Relaxed crystal structures

Fe3TiO6 (P1), relaxed in r2SCAN+U:
{"group": "P1", "cell": {"a": 5.073, "b": 5.089, "c": 5.433, "alpha": 116.62, "beta": 90.93, "gamma": 119.75}, "sites": [["Fe", "1a", 0, 0, 0], ["Fe", "1a", 0.2185, 0.433, 0.6345], ["Fe", "1a", 0.4991, 0.9946, 0.5059], ["Ti", "1a", 0.7098, 0.4184, 0.1249], ["O", "1a", 0.0939, 0.8777, 0.3022], ["O", "1a", 0.3064, 0.9344, 0.8237], ["O", "1a", 0.4244, 0.5175, 0.3016], ["O", "1a", 0.6194, 0.5203, 0.8164], ["O", "1a", 0.7975, 0.218, 0.3127], ["O", "1a", 0.8903, 0.1997, 0.8187]]}

Mn3TiO6 (R3), relaxed in r2SCAN+U:
{"group": "R3", "cell": {"a": 5.079, "c": 14.211}, "sites": [["Ti", "3a", 0, 0, 0.149], ["Mn", "3a", 0, 0, 0.3543], ["Mn", "3a", 0, 0, 0.6332], ["Mn", "3a", 0, 0, 0.8408], ["O", "9b", 0.324, 0.0393, 0.2419], ["O", "9b", 0.6884, 0.98, 0.7554]]}

CrTiO3 (Cc), relaxed in r2SCAN+U:
{"group": "Cc", "cell": {"a": 8.764, "b": 5.087, "c": 5.406, "beta": 121.86}, "sites": [["Cr", "4a", 0, 0.2453, 0], ["Ti", "4a", 0.1947, 0.2471, 0.5968], ["O", "4a", 0.0892, 0.4402, 0.7809], ["O", "4a", 0.2519, 0.1117, 0.2946], ["O", "4a", 0.4457, 0.4116, 0.785]]}

TiVO3 (R3c), relaxed in r2SCAN+U:
{"group": "R3c", "cell": {"a": 5.079, "c": 13.974}, "sites": [["Ti", "6a", 0, 0, 0.348], ["V", "6a", 0, 0, 0.1477], ["O", "18b", 0.3211, 0.0233, 0.2462]]}

Fe3TiO6 (Cm), relaxed in r2SCAN+U:
{"group": "Cm", "cell": {"a": 11.354, "b": 2.989, "c": 6.491, "beta": 105.07}, "sites": [["Fe", "2a", 0.0905, 0, 0.7946], ["Fe", "2a", 0.8137, 0, 0.1431], ["Fe", "2a", 0.3084, 0, 0.6411], ["Ti", "2a", 0.5958, 0, 0.291], ["O", "2a", 0.1416, 0, 0.1136], ["O", "2a", 0.7422, 0, 0.8231], ["O", "2a", 0.438, 0, 0.1822], ["O", "2a", 0.4797, 0, 0.7576], ["O", "2a", 0.7938, 0, 0.4393], ["O", "2a", 0.1071, 0, 0.4936]]}

Mn3TiO6 (P1), relaxed in r2SCAN+U:
{"group": "P1", "cell": {"a": 3.079, "b": 5.804, "c": 6.531, "alpha": 73.75, "beta": 89.67, "gamma": 78.5}, "sites": [["Mn", "1a", 0, 0, 0], ["Mn", "1a", 0.1429, 0.4835, 0.637], ["Mn", "1a", 0.7643, 0.4269, 0.1504], ["Ti", "1a", 0.4569, 0.0375, 0.5012], ["O", "1a", 0.2049, 0.3106, 0.9565], ["O", "1a", 0.3101, 0.4085, 0.3533], ["O", "1a", 0.5582, 0.7137, 0.5931], ["O", "1a", 0.6256, 0.7737, 0.0365], ["O", "1a", 0.9204, 0.0602, 0.2888], ["O", "1a", 0.9272, 0.0991, 0.6763]]}

MnTiO4 (I41md), relaxed in r2SCAN+U:
{"group": "I4_1md", "cell": {"a": 6.363, "c": 5.855}, "sites": [["Mn", "4a", 0, 0, 0], ["Ti", "4a", 0, 0, 0.4965], ["O", "8b", 0, 0.3027, -0.0002], ["O", "8b", 0, 0.3069, 0.4891]]}
